Relaxed structures from a DFT study of the asymmetric 24.7° tilt grain boundary about [110], (-6 6 5)/(-7 7 1) in CsCl-type NiAl

They can include metastable forms and reference structures, such as a clean host or a free molecule. Learned potentials proposed many of the starting structures, and made any amorphous part.

A form of the boundary (165 Al and 165 Ni atoms), relaxed in r2SCAN:
330
Lattice="4.05 0 0.0002 2.025 20.0461 0.01 -2.0124 4.3644 48.4429" pbc="T T T"
Al 0 0 0
Ni 2.025 8.259 0.152
Al 4.05 16.552 0.309
Ni 4.05 4.744 0.426
Al 2.025 13.027 0.569
Ni 2.025 1.239 0.721
Al 4.05 9.506 0.865
Ni 2.024 17.799 1.048
Al 2.025 5.985 1.161
Ni 4.049 14.278 1.294
Al 4.05 2.477 1.444
Ni 2.024 10.751 1.588
Al 4.049 19.033 1.771
Ni 4.049 7.23 1.887
Al 2.024 15.528 2.036
Ni 2.024 3.719 2.162
Al 4.05 11.994 2.294
Ni -0.001 0.225 2.472
Al 2.024 8.471 2.6
Ni 4.049 16.78 2.791
Al 4.05 4.95 2.9
Ni 2.024 13.236 3.014
Al 2.024 1.456 3.214
Ni 4.049 9.716 3.317
Ni 2.024 6.196 3.62
Al 2.024 18.018 3.554
Al 4.049 14.495 3.743
Ni 4.049 2.677 3.929
Al 2.024 10.958 4.037
Al 4.05 7.436 4.342
Ni 4.049 19.26 4.26
Ni 2.024 15.737 4.487
Al 2.024 3.925 4.633
Ni 4.05 12.204 4.73
Ni 2.024 8.672 5.047
Al 2.024 20.474 4.967
Al 4.049 17.015 5.281
Ni 4.05 5.171 5.367
Al 2.025 13.456 5.462
Ni 2.025 1.656 5.734
Al 4.049 9.931 5.753
Al 2.025 6.404 6.103
Ni 2.024 18.282 6.148
Ni 4.05 14.695 6.173
Al -0.001 2.914 6.379
Ni 2.025 11.197 6.494
Ni 4.05 7.659 6.797
Al 4.049 19.476 6.794
Al 2.024 15.966 6.906
Ni 2.024 4.101 7.082
Al 4.05 12.439 7.16
Ni -0.001 0.698 7.407
Al 2.025 8.921 7.496
Al 4.049 5.386 7.848
Ni 4.05 17.246 7.808
Ni 2.025 13.687 7.925
Ni 4.049 10.204 8.169
Al 2.024 1.73 8.333
Ni 2.025 6.671 8.604
Al 4.05 14.915 8.608
Al 2.024 18.581 8.647
Ni -0.001 3.017 8.792
Al 2.024 11.444 8.996
Al 4.05 7.941 9.228
Ni 2.025 16.198 9.234
Al 2.024 4.336 9.436
Ni 4.05 12.681 9.545
Ni 2.025 9.177 9.928
Al 0 0.922 10.149
Ni 4.05 5.769 10.31
Al 2.025 14.049 10.33
Al 4.05 17.017 10.317
Ni 4.051 19.516 10.275
Al 4.049 10.398 10.55
Ni 2.025 2.139 10.864
Al 2.025 7.088 11.057
Al 0 3.525 11.202
Al 2.025 18.557 11.463
Ni 4.051 8.39 11.612
Ni 2.024 4.824 11.66
Ni 2.024 11.019 11.73
Ni 2.024 16.17 11.857
Al 4.049 12.445 12.035
Al 4.049 15.11 12.449
Ni 2.024 13.602 12.541
Ni 4.049 17.765 12.565
Al 4.049 20.289 12.656
Ni -0.001 1.738 12.84
Al 2.024 3.105 13.173
Ni -0.001 4.69 13.334
Al 2.024 8.935 13.291
Ni 4.049 10.322 13.521
Al 2.024 6.129 13.578
Ni 4.048 7.474 13.755
Al 2.024 11.782 14.006
Al 2.024 17.582 14.161
Ni 4.049 13.392 14.259
Al 2.024 14.874 14.409
Ni 4.049 16.267 14.61
Ni 4.049 18.883 14.816
Al 2.024 20.254 14.76
Ni 2.023 1.523 14.927
Al -0.001 2.993 15.099
Ni 2.024 4.394 15.272
Al -0.001 5.88 15.491
Ni 2.024 7.43 15.579
Al 4.049 8.832 15.646
Ni 2.024 10.164 15.772
Al 4.049 11.603 15.922
Ni 2.024 13.055 16.109
Al 4.049 14.536 16.359
Ni 2.025 16.018 16.474
Al 4.05 17.345 16.697
Ni 2.024 18.709 16.665
Al 4.05 20.103 16.899
Ni 2.025 21.479 17
Al 2.025 2.837 17.137
Ni -0.001 4.251 17.275
Al 2.025 5.719 17.415
Ni 0 7.184 17.556
Al 2.025 8.597 17.714
Ni 4.051 10.017 17.836
Al 2.025 11.422 17.966
Ni 4.05 12.832 18.125
Al 2.026 14.276 18.3
Ni 4.051 15.695 18.507
Al 2.026 17.113 18.655
Ni 4.051 18.522 18.814
Al 2.026 19.902 18.895
Ni 4.051 21.304 19.052
Al 0.001 2.677 19.164
Ni 2.027 4.097 19.296
Al 0.002 5.529 19.42
Ni 2.027 6.953 19.575
Al 0.002 8.382 19.72
Ni 2.028 9.811 19.869
Al 4.053 11.219 20.009
Ni 2.028 12.631 20.169
Al 4.053 14.041 20.323
Ni 2.028 15.456 20.498
Al 4.053 16.881 20.66
Ni 2.028 18.302 20.811
Al 4.053 19.714 20.946
Ni 2.028 21.124 21.057
Al 2.029 2.497 21.189
Ni 0.004 3.914 21.312
Al 2.029 5.333 21.451
Ni 0.004 6.752 21.591
Al 2.029 8.175 21.739
Ni 0.004 9.595 21.882
Al 2.029 11.008 22.043
Ni 4.055 12.422 22.191
Al 2.03 13.834 22.353
Ni 4.055 15.247 22.507
Al 2.03 16.669 22.664
Ni 4.055 18.091 22.815
Al 2.031 19.513 22.956
Ni 4.056 20.931 23.081
Al 0.006 2.296 23.209
Ni 2.031 3.711 23.334
Al 0.006 5.129 23.471
Ni 2.032 6.55 23.617
Al 0.007 7.972 23.757
Ni 2.032 9.388 23.914
Al 0.007 10.803 24.064
Ni 2.032 12.217 24.22
Al 4.058 13.631 24.377
Ni 2.033 15.047 24.527
Al 4.058 16.463 24.684
Ni 2.033 17.885 24.824
Al 4.058 19.306 24.97
Ni 2.034 20.724 25.107
Al 4.059 22.138 25.232
Ni 0.009 3.503 25.36
Al 2.034 4.922 25.484
Ni 0.01 6.344 25.626
Al 2.035 7.766 25.777
Ni 0.01 9.187 25.934
Al 2.035 10.6 26.087
Ni 0.01 12.013 26.25
Al 2.036 13.426 26.397
Ni 4.061 14.839 26.559
Al 2.036 16.26 26.701
Ni 4.061 17.683 26.85
Al 2.036 19.102 26.99
Ni 4.061 20.52 27.128
Al 2.036 21.938 27.252
Ni 2.037 3.311 27.384
Al 0.012 4.721 27.494
Ni 2.037 6.132 27.629
Al 0.012 7.553 27.781
Ni 2.037 8.979 27.943
Al 0.012 10.393 28.117
Ni 2.037 11.803 28.272
Al 0.012 13.215 28.432
Ni 2.037 14.624 28.572
Al 4.063 16.053 28.721
Ni 2.038 17.482 28.866
Al 4.063 18.906 29.021
Ni 2.038 20.338 29.145
Al 4.064 21.757 29.277
Ni 0.014 3.13 29.389
Al 2.039 4.533 29.546
Ni 0.014 5.912 29.627
Al 2.039 7.322 29.786
Ni 0.014 8.739 29.933
Al 2.039 10.159 30.14
Ni 0.015 11.602 30.316
Al 2.04 13.013 30.474
Ni 0.014 14.418 30.605
Al 2.04 15.837 30.727
Ni 4.065 17.25 30.885
Al 2.04 18.716 31.026
Ni 4.066 20.183 31.166
Al 2.04 21.598 31.304
Ni 2.04 2.955 31.441
Al 0.015 4.332 31.542
Al 0.015 7.09 31.744
Ni 2.041 5.725 31.776
Ni 2.04 8.417 31.967
Al 0.016 9.899 32.082
Ni 2.041 11.38 32.332
Al 0.016 12.832 32.519
Ni 2.041 14.271 32.669
Al 0.016 15.603 32.795
Ni 2.041 17.005 32.861
Al 4.066 18.555 32.95
Ni 2.041 20.04 33.169
Al 4.066 21.441 33.342
Ni 2.041 22.912 33.514
Ni 0.016 5.552 33.625
Al 2.041 4.18 33.681
Ni 0.016 8.167 33.831
Al 2.041 9.56 34.032
Ni 0.016 11.042 34.182
Al 2.041 6.853 34.279
Al 2.041 12.653 34.435
Ni 0.017 16.96 34.686
Ni 0.016 14.113 34.92
Al 2.041 18.305 34.863
Ni 4.066 19.745 35.107
Al 2.041 15.5 35.15
Al 2.041 21.33 35.268
Ni 4.066 22.697 35.601
Al 0.016 4.146 35.785
Ni 0.016 6.669 35.876
Ni 2.041 10.833 35.9
Al 0.016 9.324 35.992
Al 0.016 11.99 36.406
Ni 2.041 8.264 36.584
Ni 2.041 13.416 36.711
Ni 0.014 16.045 36.829
Ni 2.041 19.611 36.781
Al 2.04 5.878 36.978
Al 4.065 20.909 37.239
Al 2.04 17.347 37.384
Ni 2.04 22.296 37.577
Al 0.016 14.036 37.891
Al 0.015 7.418 38.123
Al 2.04 10.385 38.111
Ni 0.015 18.666 38.131
Ni 0.014 4.919 38.166
Al 2.04 3.466 38.282
Ni 2.04 15.258 38.513
Ni 0.015 11.753 38.896
Al 2.041 20.098 39.005
Ni 2.04 8.237 39.207
Al 0.015 16.494 39.213
Al 2.041 12.99 39.445
Ni 4.066 21.417 39.649
Al 2.041 5.854 39.794
Al 0.015 9.519 39.833
Ni 2.04 17.764 39.836
Al 2.041 22.705 40.107
Ni 0.015 14.23 40.272
Ni 2.04 10.748 40.516
Ni 0.015 7.188 40.633
Al 0.016 19.048 40.593
Al 2.04 15.514 40.944
Ni 4.065 23.736 41.034
Al 0.015 11.996 41.281
Ni 2.041 20.333 41.359
Al 2.041 8.468 41.534
Al 0.016 4.958 41.646
Ni 0.015 16.776 41.644
Ni 2.04 13.237 41.947
Al 4.066 21.52 42.061
Ni 2.041 6.152 42.293
Ni 0.015 9.74 42.268
Al 2.04 18.031 42.337
Al 0.016 14.503 42.688
Ni 2.04 22.778 42.707
Al 2.04 10.979 42.979
Ni 0.015 19.263 43.073
Al 0.016 7.42 43.16
Ni 2.04 15.763 43.394
Al 2.041 3.961 43.474
Ni 0.015 12.23 43.711
Al 2.04 20.509 43.808
Ni 2.041 8.698 43.954
Al 0.015 16.998 44.099
Ni 0.016 5.175 44.181
Al 2.04 13.477 44.403
Ni 0.016 21.758 44.511
Al 0.016 9.94 44.698
Ni 2.04 18.238 44.82
Al 2.041 6.416 44.887
Ni 0.016 14.719 45.123
Al 2.041 22.978 45.227
Ni 2.041 11.199 45.427
Al 0.015 19.484 45.541
Ni 0.016 7.655 45.65
Al 2.04 15.963 45.841
Ni 2.041 4.164 45.959
Al 0.015 12.441 46.147
Ni 2.04 20.716 46.279
Al 2.041 8.906 46.405
Ni 0.016 17.204 46.554
Al 0.016 5.402 46.67
Ni 2.041 13.684 46.853
Al 0.015 21.957 46.997
Ni 0.016 10.157 47.147
Al 2.04 18.45 47.28
Ni 2.04 6.636 47.393
Al 0.015 14.928 47.576
Ni 2.04 23.196 47.72
Al 2.04 11.408 47.872
Ni 0.015 19.691 48.015
Al 0.015 7.882 48.132
Ni 2.04 16.176 48.289

A form of the boundary (165 Al and 165 Ni atoms), relaxed in r2SCAN:
330
Lattice="4.05 0 -0.0004 2.025 20.0461 0.0143 -2.0049 4.697 48.5206" pbc="T T T"
Al 0 0 0
Ni 2.025 8.269 0.14
Ni 4.05 4.742 0.373
Al 4.049 16.555 0.351
Al 2.025 13.021 0.591
Ni 2.025 1.236 0.702
Al 4.05 9.512 0.874
Al 2.026 5.992 1.124
Ni 2.024 17.803 1.077
Ni 4.049 14.275 1.33
Al 4.051 2.472 1.401
Ni 2.025 10.757 1.607
Al 4.05 19.032 1.782
Ni 4.05 7.244 1.872
Ni 2.025 3.708 2.1
Al 2.024 15.53 2.073
Al 4.05 11.992 2.325
Ni 2.025 20.273 2.476
Al 2.026 8.488 2.614
Al 4.051 4.951 2.82
Ni 4.049 16.781 2.825
Ni 2.025 13.235 3.04
Al 2.025 1.448 3.186
Ni 4.05 9.738 3.359
Ni 2.026 6.199 3.576
Al 2.025 18.018 3.574
Al 4.05 14.49 3.776
Ni 4.051 2.667 3.868
Al 2.025 10.964 4.097
Al 4.051 7.455 4.336
Ni 4.05 19.258 4.263
Ni 2.025 15.733 4.516
Al 2.026 3.912 4.553
Ni 4.051 12.205 4.774
Al 2.025 20.472 4.955
Ni 2.026 8.69 5.096
Ni 4.052 5.144 5.226
Al 4.05 17.019 5.308
Al 2.026 13.444 5.503
Ni 2.026 1.653 5.7
Al 4.05 9.954 5.845
Al 2.026 6.403 6.039
Ni 4.052 14.686 6.197
Ni 2.025 18.297 6.169
Al 0.001 2.894 6.31
Ni 2.026 11.2 6.624
Ni 4.051 7.666 6.821
Al 4.05 19.496 6.786
Al 2.025 15.981 6.926
Ni 2.026 4.061 6.978
Al 4.051 12.434 7.228
Ni 0 0.734 7.404
Al 2.026 8.925 7.54
Al 4.051 5.343 7.582
Ni 4.05 17.295 7.83
Ni 2.026 13.704 7.953
Al 2.025 1.71 8.345
Ni 4.05 10.23 8.348
Ni 2.027 6.633 8.516
Al 4.051 14.975 8.612
Ni 0 3.047 8.75
Al 2.024 18.643 8.659
Al 2.024 11.498 9.225
Ni 2.025 16.273 9.247
Al 4.053 7.916 9.295
Al 2.025 4.281 9.352
Ni 4.048 12.798 9.567
Ni 4.05 5.527 9.817
Ni 2.028 9.265 9.865
Al -0.001 0.991 10.183
Al 2.024 14.145 10.328
Al 4.05 17.062 10.344
Ni 4.05 19.564 10.287
Ni 2.023 2.19 10.882
Al -0.002 3.647 11.196
Ni 2.022 5.222 11.503
Al 4.048 9.505 11.514
Al 2.024 18.603 11.466
Al 4.046 6.657 11.748
Ni 2.019 7.984 11.817
Ni 2.025 10.88 11.901
Ni 2.024 16.21 11.905
Al 4.05 12.305 11.956
Al 4.049 15.07 12.394
Ni 2.025 13.587 12.5
Ni 4.049 17.862 12.569
Al 4.049 20.415 12.652
Ni -0.002 1.925 12.865
Al 2.023 3.38 13.094
Ni -0.002 4.836 13.348
Al 2.023 6.36 13.602
Ni 4.049 7.885 13.718
Al 2.024 9.245 13.786
Ni 4.049 10.615 13.839
Al 2.024 11.967 14.125
Ni 4.049 13.437 14.247
Al 2.024 17.694 14.193
Al 2.024 14.947 14.361
Ni 4.049 16.339 14.552
Ni 4.049 19.031 14.796
Al 2.024 20.412 14.757
Ni 2.024 1.72 14.863
Al -0.001 3.172 15.109
Ni 2.024 4.609 15.267
Al -0.001 6.111 15.486
Ni 2.025 7.606 15.666
Al 4.05 9.01 15.827
Ni 2.025 10.394 15.966
Al 4.05 11.811 16.083
Ni 2.025 13.242 16.204
Al 4.05 14.678 16.357
Ni 2.025 16.135 16.445
Al 4.05 17.478 16.649
Ni 2.025 18.86 16.658
Al 4.05 20.274 16.866
Ni 2.025 21.655 16.999
Al 2.025 3.014 17.122
Ni 0 4.435 17.289
Al 2.026 5.878 17.447
Ni 0.001 7.319 17.642
Al 2.026 8.76 17.817
Ni 4.052 10.201 17.969
Al 2.027 11.624 18.095
Ni 4.051 13.05 18.225
Al 2.027 14.47 18.352
Ni 4.052 15.869 18.516
Al 2.027 17.279 18.641
Ni 4.052 18.681 18.779
Al 2.027 20.068 18.889
Ni 4.051 21.473 19.041
Al 0.002 2.839 19.169
Ni 2.027 4.249 19.313
Al 0.002 5.674 19.466
Ni 2.028 7.095 19.63
Al 0.003 8.537 19.793
Ni 2.028 9.982 19.953
Al 4.053 11.409 20.099
Ni 2.029 12.837 20.246
Al 4.053 14.246 20.385
Ni 2.028 15.657 20.535
Al 4.054 17.071 20.67
Ni 2.029 18.479 20.817
Al 4.054 19.885 20.941
Ni 2.029 21.291 21.068
Al 2.029 2.656 21.207
Ni 0.004 4.065 21.34
Al 2.029 5.479 21.494
Ni 0.004 6.896 21.635
Al 2.029 8.324 21.794
Ni 0.004 9.754 21.938
Al 2.03 11.182 22.104
Ni 4.055 12.611 22.25
Al 2.03 14.03 22.405
Ni 4.055 15.45 22.549
Al 2.03 16.865 22.693
Ni 4.056 18.282 22.837
Al 2.031 19.695 22.973
Ni 4.056 21.104 23.104
Al 0.006 2.464 23.241
Ni 2.031 3.87 23.378
Al 0.006 5.282 23.515
Ni 2.032 6.696 23.666
Al 0.007 8.119 23.801
Ni 2.032 9.537 23.957
Al 0.007 10.964 24.103
Ni 2.032 12.389 24.258
Al 4.058 13.815 24.414
Ni 2.033 15.241 24.56
Al 4.058 16.659 24.716
Ni 2.033 18.082 24.851
Al 4.058 19.496 25.002
Ni 2.034 20.908 25.139
Al 4.058 22.314 25.276
Ni 0.008 3.674 25.413
Al 2.034 5.083 25.544
Ni 0.009 6.496 25.68
Al 2.034 7.913 25.824
Ni 0.009 9.328 25.968
Al 2.034 10.749 26.112
Ni 0.009 12.167 26.267
Al 2.035 13.596 26.413
Ni 4.06 15.024 26.579
Al 2.035 16.454 26.723
Ni 4.06 17.882 26.882
Al 2.035 19.299 27.023
Ni 4.061 20.713 27.177
Al 2.036 22.122 27.31
Ni 2.036 3.487 27.449
Al 0.011 4.893 27.576
Ni 2.036 6.299 27.7
Al 0.011 7.707 27.847
Ni 2.036 9.121 27.982
Al 0.011 10.532 28.132
Ni 2.036 11.942 28.27
Al 0.011 13.37 28.418
Ni 2.037 14.797 28.564
Al 4.062 16.241 28.724
Ni 2.037 17.683 28.887
Al 4.062 19.105 29.051
Ni 2.037 20.529 29.204
Al 4.063 21.939 29.348
Ni 0.013 3.305 29.476
Al 2.038 4.71 29.627
Ni 0.013 6.097 29.738
Al 2.038 7.499 29.876
Ni 0.013 8.909 30.001
Al 2.038 10.308 30.165
Ni 0.013 11.728 30.292
Al 2.038 13.154 30.422
Ni 0.013 14.577 30.548
Al 2.038 16.018 30.699
Ni 4.064 17.459 30.875
Al 2.039 18.9 31.07
Ni 4.064 20.343 31.228
Al 2.039 21.764 31.395
Ni 2.039 3.124 31.518
Al 0.015 4.504 31.651
Ni 2.04 5.918 31.859
Al 0.014 7.3 31.868
Ni 2.04 8.643 32.072
Al 0.015 10.1 32.16
Ni 2.04 11.536 32.313
Al 0.015 12.967 32.434
Ni 2.04 14.385 32.551
Al 0.015 15.768 32.69
Ni 2.04 17.172 32.851
Al 4.065 18.667 33.031
Ni 2.041 20.169 33.25
Al 4.066 21.606 33.408
Ni 0.015 5.747 33.721
Ni 2.041 23.058 33.654
Al 2.041 4.366 33.76
Ni 0.016 8.439 33.964
Al 2.04 9.831 34.156
Al 2.041 7.084 34.324
Ni 0.015 11.341 34.269
Al 2.041 12.811 34.392
Ni 0.016 14.163 34.678
Al 2.041 15.534 34.73
Ni 0.016 16.893 34.799
Al 2.042 18.418 34.915
Ni 4.067 19.942 35.169
Al 2.041 21.398 35.423
Ni 4.067 22.853 35.652
Al 0.016 4.363 35.865
Ni 0.016 6.916 35.948
Ni 2.039 11.191 36.017
Al 0.015 9.708 36.123
Ni 2.04 8.568 36.612
Al 0.015 12.473 36.561
Ni 2.04 13.898 36.616
Ni 2.045 16.794 36.7
Al 0.019 18.122 36.769
Al 0.016 15.273 37.003
Ni 2.043 19.556 37.014
Al 2.04 6.176 37.051
Al 4.066 21.131 37.321
Ni 2.041 22.588 37.635
Ni 0.014 5.214 38.23
Al 0.015 7.717 38.173
Al 2.04 10.633 38.189
Al 2.041 3.741 38.319
Ni 2.036 15.513 38.652
Ni 0.014 19.251 38.7
Ni 0.017 11.98 38.95
Al 0.011 16.863 39.222
Al 2.04 20.497 39.165
Ni 2.04 8.505 39.27
Al 2.041 13.28 39.292
Ni 4.065 21.731 39.767
Al 2.04 6.135 39.858
Al 0.014 9.803 39.905
Ni 2.038 18.145 40.001
Ni 0.015 14.548 40.168
Al 2.04 23.068 40.172
Ni 2.039 11.074 40.564
Ni 0.014 7.483 40.687
Al 0.014 19.435 40.935
Al 2.039 15.853 40.977
Ni 2.04 3.998 41.099
Al 0.014 12.344 41.289
Ni 2.039 20.717 41.539
Al 2.039 8.797 41.591
Al 0.015 5.282 41.731
Ni 0.013 17.113 41.696
Ni 2.039 13.578 41.893
Al 4.064 21.885 42.207
Ni 2.039 6.481 42.348
Ni 0.013 10.092 42.32
Al 2.039 18.375 42.478
Al 0.014 14.824 42.672
Ni 2.039 23.126 42.817
Al 2.039 11.334 43.014
Al 0.015 7.759 43.209
Ni 0.013 19.634 43.291
Ni 2.039 16.088 43.421
Al 2.04 4.306 43.562
Ni 0.014 12.573 43.743
Ni 2.04 9.045 44.001
Al 2.039 20.867 43.964
Al 0.014 17.323 44.181
Ni 0.015 5.52 44.254
Al 2.039 13.814 44.42
Ni 0.014 22.111 44.649
Al 0.015 10.288 44.74
Al 2.04 6.761 44.943
Ni 2.039 18.579 44.941
Ni 0.014 15.04 45.158
Al 2.04 23.33 45.331
Ni 2.04 11.543 45.477
Ni 0.015 7.997 45.692
Al 0.014 19.827 45.697
Al 2.039 16.29 45.902
Ni 2.04 4.505 46.041
Al 0.014 12.786 46.192
Al 2.04 9.249 46.444
Ni 2.039 21.07 46.417
Ni 0.014 17.534 46.645
Al 0.015 5.746 46.735
Ni 2.04 14.022 46.91
Al 0.014 22.306 47.116
Ni 0.016 10.503 47.187
Ni 2.041 6.975 47.44
Al 2.039 18.786 47.393
Al 0.015 15.266 47.643
Ni 2.04 23.542 47.815
Al 2.04 11.757 47.926
Ni 0.014 20.036 48.144
Al 0.015 8.223 48.166
Ni 2.04 16.51 48.377
